Relaxed point defects in ReTi4N5 (I4/m)

Each is one defect in a periodic cell, named by the atoms that it adds and removes. Nearby atoms may have rearranged, and its site needn't be the most stable one. Unless it was free, the lattice is the bulk crystal's, which may come from another functional.

One N vacancy (N39Re8Ti32), relaxed in r2SCAN:
79
Lattice="-6.6814 6.6814 0 -6.6814 -6.6814 0 6.6814 0 8.559" pbc="T T T"
N -3.341 -3.341 0
Ti -8.009 -2.615 0.031
N -5.99 -2.05 0.024
Ti -4.066 -1.328 0.031
N -8.731 -0.691 0.024
N -4.632 0.691 0.024
Ti -9.296 1.328 0.031
N -7.372 2.05 0.024
Ti -5.354 2.615 0.031
N -3.341 3.341 0
Re 0 0 0.238
Ti -4.75 -5.991 2.14
N -5.382 -4.03 2.14
Re -3.341 -3.341 2.14
N -7.961 -2.681 2.14
N -1.299 -2.651 2.14
Ti -5.937 -2.047 2.14
N -4.001 -1.28 2.14
Ti -8.729 -0.745 2.14
Ti -1.931 -0.69 2.14
N -6.681 0 2.14
Ti -4.634 0.745 2.14
N -9.362 1.28 2.14
N -2.651 1.299 2.14
Ti -0.69 1.931 2.14
Ti -7.426 2.047 2.14
N -5.402 2.681 2.14
Re -3.341 3.341 2.14
Ti -5.991 4.75 2.14
N -4.03 5.382 2.14
Re 0 0 4.041
Ti -2.615 -5.354 4.249
Ti -4.066 -1.328 4.249
Ti -5.354 2.615 4.249
Ti -1.328 4.066 4.249
Ti -5.36 -4.091 4.293
N -3.341 -3.341 4.279
Ti -1.321 -2.591 4.293
N -5.99 -2.05 4.256
N 0.675 -2.031 4.293
N -8.731 -0.691 4.256
N -2.031 -0.675 4.293
N -4.632 0.691 4.256
N 2.031 0.675 4.293
Ti -2.591 1.321 4.293
N -7.372 2.05 4.256
N -0.675 2.031 4.293
N -3.341 3.341 4.279
Ti -4.091 5.36 4.293
Re -6.681 0 4.372
N 0 0 6.283
N -2.664 -5.393 6.406
Ti -0.726 -4.685 6.362
Re -3.341 -3.341 6.419
N -1.288 -2.664 6.433
Ti -5.956 -1.997 6.362
N -4.018 -1.288 6.406
N 2.664 -1.288 6.433
Ti -4.685 0.726 6.362
N -2.664 1.288 6.433
N -5.393 2.664 6.406
N 1.288 2.664 6.433
Re -3.341 3.341 6.419
N -1.288 4.018 6.406
Ti -1.997 5.956 6.362
Ti 0.726 -1.997 6.477
Ti -1.997 -0.726 6.477
Ti 1.997 0.726 6.477
Ti -0.726 1.997 6.477
N -6.681 0 6.556
N -0.675 -4.651 8.545
Ti 1.321 -4.091 8.546
Ti -4.091 -1.321 8.546
N 4.651 -0.675 8.545
Re 0 0 8.467
N -4.651 0.675 8.545
Ti 4.091 1.321 8.546
Ti -1.321 4.091 8.546
N 0.675 4.651 8.545
